Relaxed point defects in Mo2SeTe3 (R3m)

Each is one defect in a periodic cell, named by the atoms that it adds and removes. Nearby atoms may have rearranged, and its site needn't be the most stable one. Unless it was free, the lattice is the bulk crystal's, which may come from another functional.

One Se vacancy (Mo32Se15Te48, charge +2), relaxed in r2SCAN+rVV10:
95
Lattice="-1.7414 -9.0485 0 -8.7069 3.0162 0 3.4828 2.0108 -27.8994" pbc="T T T"
Mo -3.476 -4.02 -27.817
Mo 0.017 -3.969 -27.784
Mo -5.222 -0.997 -27.817
Mo -1.763 -1.017 -27.79
Mo 1.803 -1.036 -27.761
Mo -3.431 2.003 -27.784
Mo 3.462 2 -27.778
Mo 0.003 2.083 -27.762
Se 0.013 0.01 -26.329
Se -0.003 -5.991 -26.178
Se -5.222 -3.012 -26.224
Se -1.756 -2.991 -26.197
Se 1.785 -3.009 -26.177
Se -3.471 -0.023 -26.197
Se -5.192 2.996 -26.178
Se -1.715 3.053 -26.178
Te -5.233 -5.029 -23.065
Te -1.747 -5.028 -23.062
Te -6.973 -2.016 -23.065
Te -3.493 -2.015 -23.069
Te -0.008 -2.008 -23.074
Te -5.229 1.002 -23.062
Te -1.744 0.998 -23.074
Te 1.727 0.998 -23.079
Mo -0.001 -6.04 -21.263
Mo -5.224 -3.015 -21.259
Mo -1.744 -3.011 -21.262
Mo 1.734 -3.017 -21.264
Mo -3.481 -0.003 -21.262
Mo -0.002 0 -21.262
Mo -5.232 3.021 -21.263
Mo -1.747 3.012 -21.264
Te -5.229 -5.03 -19.438
Te -1.745 -5.029 -19.443
Te -6.971 -2.012 -19.438
Te -3.486 -2.012 -19.433
Te -0.004 -2.012 -19.436
Te -5.228 1.004 -19.443
Te -1.745 1.004 -19.437
Te 1.736 1.003 -19.434
Te -1.746 -7.04 -15.8
Te -6.969 -4.024 -15.799
Te -3.487 -4.025 -15.8
Te -0.004 -4.024 -15.799
Te -5.229 -1.008 -15.8
Te -1.745 -1.008 -15.799
Te -6.97 2.007 -15.8
Te -3.487 2.008 -15.799
Mo -5.226 -5.029 -13.973
Mo -1.744 -5.028 -13.974
Mo -6.968 -2.012 -13.973
Mo -3.485 -2.013 -13.973
Mo -0.002 -2.013 -13.973
Mo -5.226 1.004 -13.974
Mo -1.744 1.004 -13.973
Mo 1.739 1.003 -13.974
Te -1.746 -7.04 -12.148
Te -6.97 -4.025 -12.149
Te -3.487 -4.025 -12.148
Te -0.005 -4.025 -12.148
Te -5.229 -1.008 -12.148
Te -1.746 -1.009 -12.148
Te -6.969 2.008 -12.148
Te -3.488 2.008 -12.147
Te -6.969 -6.037 -8.536
Te -3.49 -6.039 -8.54
Te -8.713 -3.018 -8.537
Te -5.231 -3.02 -8.533
Te -1.745 -3.023 -8.541
Te -6.974 -0.003 -8.541
Te -3.49 -0.001 -8.541
Te -0.002 -0.001 -8.533
Mo -5.226 -7.04 -6.709
Mo -1.747 -7.031 -6.708
Mo -6.971 -4.025 -6.706
Mo -3.482 -4.032 -6.712
Mo -8.709 -1.007 -6.709
Mo -5.232 -1 -6.712
Mo -1.747 -1.009 -6.716
Mo -6.962 2.002 -6.708
Te -6.969 -6.037 -4.884
Te -3.489 -6.035 -4.882
Te -8.712 -3.017 -4.884
Te -5.224 -3.016 -4.891
Te -1.751 -3.015 -4.888
Te -6.971 -0.004 -4.882
Te -3.486 -0.009 -4.888
Te -0.007 -0.004 -4.893
Se -3.494 -8.037 -1.481
Se -8.733 -5.04 -1.503
Se -5.196 -4.985 -1.508
Se -1.749 -4.974 -1.506
Se -6.918 -2.005 -1.507
Se -8.708 0.995 -1.481
Se -5.184 0.977 -1.506

One Se vacancy (Mo32Se15Te48, charge +1, atomic moments summing to 0.9 μB), loosely relaxed in r2SCAN+rVV10:
95
Lattice="-1.7414 -9.0485 0 -8.7069 3.0162 0 3.4828 2.0108 -27.8994" pbc="T T T"
Mo -6.942 -4.007 -27.881
Mo -3.487 -4.024 -27.892
Mo 0.02 -3.992 -27.873
Mo -5.229 -1.006 -27.892
Mo -3.448 2.015 -27.873
Mo 1.858 -1.094 -27.794
Mo -1.818 -1.049 -27.833
Mo -0.019 2.158 -27.794
Se 0.012 0.008 -26.496
Se 0.043 -5.998 -26.263
Se -5.208 -3.005 -26.299
Se -1.756 -3.036 -26.269
Se -3.508 -0.001 -26.269
Se -5.174 3.038 -26.263
Se 1.772 -3.06 -26.236
Se -1.766 3.066 -26.236
Te -5.227 -5.025 -23
Te -1.743 -5.029 -23.003
Te -6.966 -2.013 -23
Te -3.483 -2.011 -23.008
Te -0.001 -2.004 -23.008
Te -5.228 1.006 -23.003
Te -1.737 1.003 -23.008
Te 1.737 1.004 -23.011
Mo 0.003 -6.034 -21.187
Mo -5.217 -3.012 -21.185
Mo -1.738 -3.013 -21.19
Mo 1.739 -3.015 -21.19
Mo -3.48 0.002 -21.19
Mo 0.003 0.003 -21.186
Mo -5.225 3.021 -21.187
Mo -1.742 3.015 -21.189
Te -5.224 -5.027 -19.362
Te -1.743 -5.028 -19.368
Te -6.966 -2.01 -19.363
Te -3.48 -2.008 -19.362
Te -0.001 -2.012 -19.362
Te -5.227 1.005 -19.368
Te -1.743 1.006 -19.363
Te 1.741 1.006 -19.36
Te -1.745 -7.039 -15.782
Te -6.969 -4.023 -15.781
Te -3.486 -4.024 -15.782
Te -0.003 -4.023 -15.78
Te -5.228 -1.007 -15.782
Te -1.745 -1.007 -15.78
Te -6.969 2.009 -15.782
Te -3.486 2.009 -15.78
Mo -5.224 -5.026 -13.96
Mo -1.742 -5.027 -13.961
Mo -6.965 -2.011 -13.96
Mo -3.484 -2.011 -13.96
Mo 0 -2.011 -13.96
Mo -5.225 1.005 -13.961
Mo -1.741 1.006 -13.959
Mo 1.74 1.005 -13.96
Te -1.744 -7.037 -12.139
Te -6.969 -4.023 -12.139
Te -3.485 -4.024 -12.139
Te -0.003 -4.023 -12.139
Te -5.227 -1.006 -12.139
Te -1.744 -1.007 -12.139
Te -6.967 2.009 -12.139
Te -3.486 2.01 -12.139
Te -6.974 -6.037 -8.537
Te -3.493 -6.042 -8.54
Te -8.715 -3.02 -8.537
Te -5.235 -3.023 -8.543
Te -1.751 -3.026 -8.545
Te -6.979 -0.004 -8.541
Te -3.495 -0.004 -8.546
Te -0.006 -0.004 -8.542
Mo -5.23 -7.046 -6.715
Mo -1.747 -7.042 -6.717
Mo -6.968 -4.023 -6.716
Mo -3.49 -4.026 -6.722
Mo -8.717 -1.007 -6.715
Mo -5.232 -1.01 -6.723
Mo -1.75 -1.011 -6.727
Mo -6.971 2.007 -6.717
Te -6.972 -6.037 -4.9
Te -3.491 -6.038 -4.901
Te -8.714 -3.019 -4.9
Te -5.226 -3.017 -4.899
Te -1.758 -3.016 -4.902
Te -6.975 -0.005 -4.901
Te -3.49 -0.016 -4.902
Te -0.011 -0.007 -4.904
Se -3.491 -8.041 -1.562
Se -8.7 -5.021 -1.6
Se -5.211 -5.006 -1.581
Se -1.747 -5.006 -1.598
Se -6.942 -2.008 -1.581
Se -8.711 0.999 -1.562
Se -5.21 0.992 -1.598

One Se vacancy (Mo32Se15Te48, charge -1, atomic moments summing to 0.9 μB), loosely relaxed in r2SCAN+rVV10:
95
Lattice="-1.7414 -9.0485 0 -8.7069 3.0162 0 3.4828 2.0108 -27.8994" pbc="T T T"
Mo -6.961 -4.023 -27.854
Mo -3.49 -4.027 -27.856
Mo 0 -4.017 -27.863
Mo -5.229 -1.014 -27.857
Mo -3.474 2.005 -27.866
Se -0.041 -6.069 -26.289
Se -5.226 -3.021 -26.252
Se -1.72 -2.991 -26.266
Se 1.718 -3.003 -26.263
Se -3.45 0.006 -26.266
Se -5.268 2.996 -26.288
Se -1.741 2.982 -26.261
Te -5.226 -5.029 -22.988
Te -1.74 -5.026 -22.986
Te -6.967 -2.013 -22.988
Te -3.479 -2.009 -22.988
Te 0.003 -2.001 -22.989
Te -5.222 1.005 -22.986
Te -1.73 1.001 -22.989
Te 1.735 1 -22.989
Mo 0.003 -6.035 -21.163
Mo -5.218 -3.013 -21.164
Mo -1.734 -3.012 -21.163
Mo 1.743 -3.014 -21.165
Mo -3.475 0.004 -21.163
Mo 0.005 0.002 -21.15
Mo -5.224 3.019 -21.162
Mo -1.738 3.015 -21.165
Te -5.221 -5.026 -19.346
Te -1.74 -5.026 -19.346
Te -6.963 -2.01 -19.346
Te -3.479 -2.009 -19.345
Te 0.004 -2.014 -19.34
Te -5.222 1.005 -19.346
Te -1.741 1.009 -19.339
Te 1.747 1.008 -19.338
Te -1.744 -7.039 -15.774
Te -6.966 -4.022 -15.775
Te -3.484 -4.024 -15.774
Te 0 -4.022 -15.774
Te -5.226 -1.006 -15.774
Te -1.742 -1.006 -15.775
Te -6.967 2.009 -15.773
Te -3.483 2.011 -15.774
Mo -5.223 -5.027 -13.95
Mo -1.74 -5.026 -13.951
Mo -6.965 -2.011 -13.95
Mo -3.482 -2.01 -13.952
Mo 0.001 -2.011 -13.951
Mo -5.222 1.006 -13.951
Mo -1.741 1.006 -13.951
Mo 1.742 1.006 -13.952
Te -1.742 -7.038 -12.131
Te -6.968 -4.023 -12.129
Te -3.483 -4.023 -12.131
Te -0.002 -4.023 -12.129
Te -5.225 -1.005 -12.131
Te -1.743 -1.007 -12.13
Te -6.966 2.01 -12.131
Te -3.484 2.009 -12.129
Te -6.967 -6.035 -8.57
Te -3.484 -6.034 -8.57
Te -8.709 -3.018 -8.57
Te -5.226 -3.018 -8.571
Te -1.744 -3.018 -8.569
Te -6.967 -0.002 -8.57
Te -3.484 -0.003 -8.57
Te -0.003 -0.002 -8.568
Mo -6.963 -4.021 -6.751
Mo -3.483 -4.021 -6.75
Mo -5.222 -1.007 -6.751
Mo -5.224 -7.04 -6.749
Mo -1.741 -7.038 -6.75
Mo -8.707 -1.006 -6.75
Mo -1.742 -1.006 -6.748
Mo -6.964 2.01 -6.75
Te -6.967 -6.032 -4.927
Te -3.485 -6.034 -4.928
Te -8.706 -3.019 -4.927
Te -5.224 -3.017 -4.924
Te -1.744 -3.018 -4.923
Te -6.966 -0.003 -4.929
Te -3.485 -0.004 -4.922
Te 0 -0.001 -4.927
Se -3.468 -8.038 -1.588
Se -1.731 -5.073 -1.606
Se -8.705 -5.03 -1.554
Se -5.236 -5.041 -1.582
Se -6.982 -2.019 -1.584
Se -8.689 1.014 -1.591
Se -5.253 1.033 -1.607
Se -3.482 -2.014 -1.49
Mo -1.693 -3.095 -0.04
Mo -5.265 -3.037 -0.004
Mo -3.531 0.071 -0.039

One Te vacancy (Mo32Se16Te47, charge +2), loosely relaxed in r2SCAN+rVV10:
95
Lattice="-1.7414 -9.0485 0 -8.7069 3.0162 0 3.4828 2.0108 -27.8994" pbc="T T T"
Mo -6.962 -4.021 -27.866
Mo -3.479 -4.022 -27.867
Mo 0.003 -4.022 -27.866
Mo -5.22 -1.006 -27.866
Mo -1.737 -1.005 -27.866
Mo 1.745 -1.005 -27.866
Mo -3.479 2.011 -27.866
Mo 0.004 2.011 -27.866
Se 0.002 -6.033 -26.268
Se -5.222 -3.017 -26.268
Se -1.739 -3.017 -26.268
Se 1.744 -3.017 -26.268
Se -3.48 -0.001 -26.268
Se 0.002 -0.001 -26.267
Se -5.222 3.015 -26.268
Se -1.739 3.016 -26.268
Te -5.236 -5.034 -22.958
Te -1.753 -5.036 -22.96
Te -6.976 -2.02 -22.958
Te -3.493 -2.019 -22.956
Te -0.015 -2.018 -22.96
Te -5.236 0.996 -22.961
Te -1.754 0.994 -22.96
Te 1.729 0.996 -22.957
Mo -0.009 -6.039 -21.14
Mo -5.23 -3.022 -21.139
Mo -1.749 -3.025 -21.139
Mo 1.734 -3.018 -21.143
Mo -3.492 -0.006 -21.139
Mo -0.012 -0.008 -21.141
Mo -5.232 3.008 -21.14
Mo -1.745 3.007 -21.143
Te -5.227 -5.038 -19.324
Te -1.749 -5.035 -19.315
Te -6.974 -2.011 -19.325
Te -3.49 -2.017 -19.313
Te -0.01 -2.018 -19.316
Te -5.233 1 -19.315
Te -1.751 0.998 -19.315
Te 1.728 0.994 -19.32
Te -6.949 -4.014 -15.919
Te -1.704 -7.062 -15.691
Te -3.494 -4.048 -15.7
Te 0.036 -4.015 -15.688
Te -5.251 -1.004 -15.699
Te -1.732 -1.002 -15.675
Te -6.965 2.049 -15.692
Te -3.456 2.036 -15.686
Mo -8.525 -4.925 -13.955
Mo -1.708 -5.046 -13.887
Mo -5.377 -4.93 -13.946
Mo -6.958 -2.195 -13.947
Mo -3.508 -2.028 -13.895
Mo 0.027 -1.989 -13.854
Mo -5.221 1.04 -13.886
Mo -1.707 1.014 -13.853
Te -1.594 -7.044 -12.089
Te 0.076 -4.104 -12.097
Te -3.576 -4.039 -12.107
Te -5.285 -1.084 -12.107
Te -1.755 -1.017 -12.06
Te -6.895 2.136 -12.088
Te -3.516 2.115 -12.098
Te -1.745 -3.028 -8.651
Te -3.494 0.001 -8.651
Te -6.968 -6.021 -8.642
Te -3.482 -6.04 -8.646
Te -8.697 -3.026 -8.641
Te -5.242 -3.028 -8.646
Te -6.971 0.001 -8.644
Te -0.004 -0.005 -8.643
Mo -5.224 -7.036 -6.836
Mo -1.739 -7.042 -6.83
Mo -6.969 -4.025 -6.81
Mo -3.49 -4.024 -6.834
Mo -8.706 -1.009 -6.835
Mo -5.228 -1.012 -6.834
Mo -1.751 -1.012 -6.838
Mo -6.966 2.013 -6.83
Te -6.969 -6.04 -5
Te -3.488 -6.036 -5.01
Te -8.714 -3.019 -4.999
Te -5.225 -3.017 -5.002
Te -1.749 -3.02 -5.012
Te -6.971 -0.004 -5.01
Te -3.489 -0.004 -5.012
Te -0.011 -0.007 -5.009
Se -3.481 -8.044 -1.577
Se -8.705 -5.028 -1.577
Se -5.222 -5.028 -1.577
Se -1.74 -5.028 -1.576
Se -6.963 -2.012 -1.577
Se -3.481 -2.011 -1.576
Se -8.705 1.004 -1.577
Se -5.222 1.004 -1.576

One Te vacancy (Mo32Se16Te47, charge +1, atomic moments summing to 0.9 μB), relaxed in r2SCAN+rVV10:
95
Lattice="-1.7414 -9.0485 0 -8.7069 3.0162 0 3.4828 2.0108 -27.8994" pbc="T T T"
Mo -3.484 -4.023 -27.882
Mo -0.002 -4.023 -27.882
Mo -5.226 -1.007 -27.882
Mo -1.743 -1.007 -27.882
Mo 1.74 -1.007 -27.882
Mo -3.484 2.009 -27.882
Mo -0.001 2.009 -27.882
Mo 3.481 2.009 -27.882
Se -0.001 -6.034 -26.278
Se -5.226 -3.018 -26.278
Se -1.743 -3.018 -26.278
Se 1.74 -3.018 -26.277
Se -3.484 -0.002 -26.277
Se -0.001 -0.002 -26.277
Se -5.226 3.014 -26.278
Se -1.743 3.015 -26.278
Te -5.225 -5.029 -22.954
Te -1.741 -5.031 -22.955
Te -6.966 -2.013 -22.953
Te -3.485 -2.015 -22.951
Te -0.003 -2.015 -22.956
Te -5.224 1.002 -22.954
Te -1.745 1.001 -22.955
Te 1.739 1.001 -22.953
Mo 0 -6.034 -21.131
Mo -5.224 -3.018 -21.129
Mo -1.74 -3.02 -21.13
Mo 1.742 -3.014 -21.133
Mo -3.482 -0.002 -21.129
Mo -0.004 -0.005 -21.133
Mo -5.223 3.013 -21.131
Mo -1.738 3.013 -21.133
Te -5.221 -5.033 -19.316
Te -1.742 -5.031 -19.309
Te -6.968 -2.007 -19.316
Te -3.483 -2.014 -19.308
Te -0.002 -2.014 -19.311
Te -5.225 1.004 -19.309
Te -1.742 1.002 -19.311
Te 1.735 0.999 -19.316
Te -6.956 -4.018 -15.912
Te -1.709 -7.062 -15.696
Te -3.495 -4.053 -15.702
Te 0.035 -4.016 -15.69
Te -5.257 -1.004 -15.702
Te -1.735 -1.005 -15.681
Te -6.968 2.049 -15.696
Te -3.458 2.036 -15.69
Mo -8.54 -4.932 -13.957
Mo -1.711 -5.048 -13.889
Mo -5.372 -4.935 -13.948
Mo -6.959 -2.187 -13.948
Mo -3.513 -2.029 -13.9
Mo 0.022 -1.99 -13.858
Mo -5.226 1.04 -13.89
Mo -1.711 1.01 -13.859
Te -1.603 -7.046 -12.09
Te 0.071 -4.102 -12.097
Te -3.58 -4.04 -12.107
Te -5.288 -1.081 -12.106
Te -1.763 -1.02 -12.059
Te -6.901 2.132 -12.089
Te -3.514 2.111 -12.098
Te -6.969 -6.027 -8.636
Te -3.484 -6.041 -8.639
Te -8.701 -3.026 -8.637
Te -5.24 -3.027 -8.64
Te -1.747 -3.027 -8.642
Te -6.97 -0.001 -8.64
Te -3.492 -0.004 -8.642
Te -0.004 -0.006 -8.638
Mo -5.226 -7.041 -6.825
Mo -1.741 -7.043 -6.821
Mo -6.969 -4.026 -6.808
Mo -3.489 -4.026 -6.824
Mo -8.708 -1.01 -6.825
Mo -5.228 -1.013 -6.824
Mo -1.748 -1.012 -6.827
Mo -6.967 2.009 -6.821
Te -6.97 -6.041 -4.994
Te -3.49 -6.038 -4.999
Te -8.714 -3.019 -4.995
Te -5.228 -3.021 -4.997
Te -1.748 -3.022 -5.002
Te -6.972 -0.007 -4.999
Te -3.489 -0.008 -5.003
Te -0.009 -0.008 -4.998
Se -3.485 -8.045 -1.59
Se -8.709 -5.029 -1.59
Se -5.226 -5.029 -1.59
Se -1.744 -5.028 -1.59
Se -6.967 -2.013 -1.59
Se -3.484 -2.012 -1.589
Se -8.709 1.003 -1.59
Se -5.226 1.003 -1.59

One Mo vacancy (Mo31Se16Te48, charge -2), relaxed in r2SCAN+rVV10:
95
Lattice="-1.7414 -9.0485 0 -8.7069 3.0162 0 3.4828 2.0108 -27.8994" pbc="T T T"
Mo -3.484 -4.023 -27.877
Mo -0.001 -4.023 -27.876
Mo -5.226 -1.007 -27.877
Mo -1.743 -1.007 -27.876
Mo 1.74 -1.007 -27.876
Mo -3.484 2.009 -27.876
Mo -0.001 2.009 -27.876
Mo -5.226 5.026 -27.877
Se 0.001 -6.032 -26.281
Se -5.223 -3.016 -26.281
Se -1.74 -3.016 -26.281
Se 1.742 -3.016 -26.28
Se -3.482 0 -26.281
Se 0.001 0 -26.281
Se -5.223 3.016 -26.28
Se -1.741 3.016 -26.28
Te -5.23 -5.027 -22.928
Te -1.743 -5.027 -22.928
Te -6.969 -2.015 -22.928
Te -3.483 -2.01 -22.931
Te -0.002 -2.01 -22.932
Te -5.226 1.006 -22.928
Te -1.742 1.004 -22.933
Te 1.736 1.003 -22.927
Mo -0.001 -6.035 -21.105
Mo -5.22 -3.013 -21.108
Mo -1.739 -3.011 -21.111
Mo 1.739 -3.016 -21.112
Mo -3.478 0.001 -21.111
Mo -0.005 -0.002 -21.107
Mo -5.228 3.018 -21.105
Mo -1.743 3.015 -21.112
Te -5.222 -5.025 -19.287
Te -1.751 -5.024 -19.291
Te -6.964 -2.01 -19.287
Te -3.48 -2.007 -19.286
Te -0.003 -2.012 -19.286
Te -5.227 0.997 -19.291
Te -1.744 1.005 -19.285
Te 1.732 1.001 -19.286
Te -1.761 -6.967 -15.78
Te -7.034 -4.067 -15.837
Te -0.018 -4.015 -15.847
Te -1.641 -0.957 -15.782
Te -6.918 1.959 -15.79
Te -3.481 1.991 -15.836
Te -3.598 -3.808 -15.642
Te -5.137 -1.2 -15.646
Mo -5.389 -5.09 -13.972
Mo -1.726 -4.931 -13.97
Mo -7.124 -2.131 -13.973
Mo 0.101 -2.07 -13.972
Mo -5.155 0.976 -13.969
Mo 1.723 0.989 -13.974
Mo -1.734 1.098 -13.972
Te -3.6 -3.815 -12.301
Te -5.14 -1.196 -12.298
Te -1.758 -6.968 -12.167
Te -1.663 -0.97 -12.191
Te -6.918 1.962 -12.156
Te -7.032 -4.066 -12.11
Te -0.014 -4.013 -12.097
Te -3.477 1.992 -12.108
Te -6.954 -6.028 -8.601
Te -3.47 -6.025 -8.611
Te -8.694 -3.014 -8.601
Te -5.215 -3.014 -8.608
Te -1.733 -3.008 -8.613
Te -6.95 0.002 -8.61
Te -3.469 -0.002 -8.613
Te 0.013 0.005 -8.619
Mo -5.209 -7.037 -6.787
Mo -1.727 -7.039 -6.784
Mo -6.949 -4.015 -6.78
Mo -3.471 -4.012 -6.784
Mo -8.695 -0.998 -6.787
Mo -5.208 -1.005 -6.784
Mo -1.719 -0.996 -6.789
Mo -6.957 2.019 -6.785
Te -6.953 -6.032 -4.966
Te -3.471 -6.029 -4.968
Te -8.697 -3.011 -4.966
Te -5.211 -3.012 -4.96
Te -1.729 -3.009 -4.968
Te -6.953 0.004 -4.968
Te -3.467 0.002 -4.967
Te 0.012 0.004 -4.961
Se -3.482 -8.043 -1.574
Se -8.706 -5.027 -1.575
Se -5.223 -5.027 -1.574
Se -1.741 -5.027 -1.575
Se -6.964 -2.011 -1.574
Se -3.482 -2.011 -1.574
Se -8.706 1.005 -1.574
Se -5.223 1.005 -1.575

One Mo vacancy (Mo31Se16Te48, charge -1, atomic moments summing to 0.9 μB), relaxed in r2SCAN+rVV10:
95
Lattice="-1.7414 -9.0485 0 -8.7069 3.0162 0 3.4828 2.0108 -27.8994" pbc="T T T"
Mo -6.965 -4.022 -27.874
Mo -3.482 -4.022 -27.874
Mo 0.001 -4.022 -27.874
Mo -5.223 -1.006 -27.874
Mo -1.741 -1.006 -27.874
Mo 1.742 -1.006 -27.874
Mo -3.482 2.01 -27.874
Mo 0.001 2.01 -27.874
Se 0.002 -6.032 -26.273
Se -5.222 -3.016 -26.273
Se -1.739 -3.016 -26.273
Se 1.744 -3.016 -26.272
Se -3.481 0 -26.273
Se 0.002 0 -26.273
Se -5.222 3.016 -26.272
Se -1.74 3.016 -26.272
Te -5.228 -5.027 -22.929
Te -1.741 -5.027 -22.93
Te -6.967 -2.015 -22.929
Te -3.482 -2.01 -22.933
Te 0 -2.01 -22.934
Te -5.224 1.006 -22.93
Te -1.741 1.005 -22.935
Te 1.739 1.004 -22.929
Mo 0 -6.036 -21.105
Mo -5.218 -3.013 -21.108
Mo -1.737 -3.011 -21.111
Mo 1.741 -3.016 -21.111
Mo -3.476 0.001 -21.111
Mo -0.002 -0.001 -21.108
Mo -5.227 3.018 -21.105
Mo -1.741 3.015 -21.111
Te -5.222 -5.024 -19.287
Te -1.749 -5.023 -19.291
Te -6.962 -2.011 -19.287
Te -3.477 -2.007 -19.287
Te 0 -2.012 -19.286
Te -5.224 0.997 -19.291
Te -1.742 1.005 -19.286
Te 1.732 1 -19.285
Te -1.77 -6.942 -15.763
Te -7.051 -4.075 -15.828
Te -0.016 -4.014 -15.843
Te -1.633 -0.95 -15.781
Te -6.898 1.937 -15.77
Te -3.481 1.995 -15.836
Te -3.618 -3.792 -15.669
Te -5.129 -1.223 -15.671
Mo -5.387 -5.084 -13.969
Mo -1.749 -4.875 -13.966
Mo -7.114 -2.13 -13.968
Mo 0.085 -2.072 -13.97
Mo -5.109 0.931 -13.965
Mo 1.716 0.984 -13.972
Mo -1.75 1.092 -13.971
Te -3.621 -3.808 -12.261
Te -5.137 -1.222 -12.261
Te -1.767 -6.942 -12.18
Te -1.665 -0.97 -12.205
Te -6.896 1.94 -12.172
Te -7.052 -4.077 -12.113
Te -0.013 -4.012 -12.094
Te -3.475 1.995 -12.101
Te -6.956 -6.028 -8.607
Te -3.472 -6.025 -8.615
Te -8.696 -3.013 -8.607
Te -5.217 -3.014 -8.61
Te -1.734 -3.009 -8.617
Te -6.952 0.003 -8.615
Te -3.471 -0.001 -8.618
Te 0.012 0.005 -8.625
Mo -5.21 -7.036 -6.792
Mo -1.73 -7.037 -6.79
Mo -6.952 -4.016 -6.784
Mo -3.471 -4.014 -6.789
Mo -8.696 -0.998 -6.792
Mo -5.21 -1.002 -6.789
Mo -1.723 -0.996 -6.794
Mo -6.958 2.018 -6.79
Te -6.955 -6.032 -4.969
Te -3.472 -6.029 -4.97
Te -8.7 -3.01 -4.969
Te -5.213 -3.011 -4.964
Te -1.731 -3.008 -4.97
Te -6.955 0.005 -4.97
Te -3.469 0.003 -4.97
Te 0.011 0.004 -4.966
Se -3.481 -8.043 -1.578
Se -8.705 -5.027 -1.578
Se -5.222 -5.027 -1.578
Se -1.739 -5.027 -1.578
Se -6.963 -2.011 -1.578
Se -3.481 -2.011 -1.578
Se -8.705 1.005 -1.578
Se -5.222 1.005 -1.578

One interstitial Se atom (Mo32Se17Te48, charge -2), loosely relaxed in r2SCAN+rVV10:
97
Lattice="-1.7414 -9.0485 0 -8.7069 3.0162 0 3.4828 2.0108 -27.8994" pbc="T T T"
Mo -6.963 -4.009 -27.773
Mo -3.48 -4.009 -27.772
Mo 0.002 -4.008 -27.775
Mo -5.221 -0.992 -27.773
Mo -1.738 -0.992 -27.777
Mo 1.744 -0.99 -27.773
Mo -3.48 2.023 -27.775
Mo 0.004 2.023 -27.773
Se 0.005 -6.018 -26.182
Se -5.22 -3.003 -26.18
Se -1.737 -3.002 -26.183
Se 1.745 -3.002 -26.182
Se -3.477 0.013 -26.184
Se 0.003 0.013 -26.182
Se -5.219 3.029 -26.182
Se -1.736 3.028 -26.182
Te -5.22 -5.037 -23.069
Te -1.737 -5.039 -23.067
Te -6.96 -2.023 -23.069
Te -3.479 -2.024 -23.068
Te 0.003 -2.024 -23.068
Te -5.219 0.992 -23.067
Te -1.738 0.993 -23.069
Te 1.745 0.992 -23.07
Mo 0.006 -6.045 -21.254
Mo -5.218 -3.027 -21.251
Mo -1.737 -3.028 -21.251
Mo 1.746 -3.029 -21.252
Mo -3.477 -0.014 -21.251
Mo 0.004 -0.013 -21.255
Mo -5.218 3.004 -21.254
Mo -1.737 3.004 -21.253
Te -5.221 -5.041 -19.437
Te -1.738 -5.043 -19.44
Te -6.963 -2.027 -19.437
Te -3.48 -2.025 -19.433
Te 0.003 -2.024 -19.437
Te -5.222 0.992 -19.44
Te -1.738 0.989 -19.439
Te 1.743 0.989 -19.441
Te -1.783 -7.114 -16.067
Te -7.028 -4.106 -16.06
Te -3.526 -4.101 -16.062
Te -0.045 -4.078 -16.082
Te -5.277 -1.067 -16.068
Te -7.014 1.948 -16.068
Te -3.515 1.932 -16.08
Te -1.781 -1.07 -16.033
Mo -5.278 -5.122 -14.263
Mo -1.76 -5.113 -14.263
Mo -7.038 -2.078 -14.271
Mo -5.269 0.966 -14.265
Mo -3.542 -2.087 -14.249
Mo -0.016 -2.088 -14.239
Mo 1.677 0.924 -14.231
Mo -1.779 0.962 -14.235
Te -3.53 -4.137 -12.469
Te -5.318 -1.056 -12.473
Te -1.781 -7.099 -12.4
Te -7.014 -4.091 -12.429
Te -0.047 -4.1 -12.407
Te -1.784 -1.077 -12.433
Te -6.997 1.94 -12.402
Te -3.536 1.942 -12.403
Se -3.547 -2.043 -10.279
Te -6.936 -5.973 -8.302
Te -3.456 -5.95 -8.324
Te -8.674 -2.955 -8.299
Te -1.632 -2.991 -8.265
Te -6.915 0.04 -8.325
Te -3.445 0.138 -8.266
Te 0.031 0.057 -8.307
Te -5.185 -2.952 -8.247
Mo -1.727 -6.957 -6.494
Mo -3.411 -3.976 -6.475
Mo -5.183 -0.908 -6.472
Mo -1.704 -0.944 -6.488
Mo -6.923 2.04 -6.493
Mo -5.178 -6.9 -6.438
Mo -6.985 -3.992 -6.446
Mo -8.594 -0.973 -6.432
Te -5.191 -2.961 -4.687
Te -1.678 -2.956 -4.667
Te -3.432 0.083 -4.666
Te 0.038 0.061 -4.69
Te -6.964 -5.982 -4.636
Te -3.431 -5.956 -4.63
Te -8.696 -2.981 -4.636
Te -6.904 0.065 -4.623
Se -3.476 -8.029 -1.474
Se -8.703 -5.013 -1.47
Se -5.221 -5.013 -1.477
Se -1.736 -5.009 -1.471
Se -6.962 -1.997 -1.477
Se -3.478 -1.995 -1.477
Se -8.702 1.021 -1.474
Se -5.216 1.02 -1.471
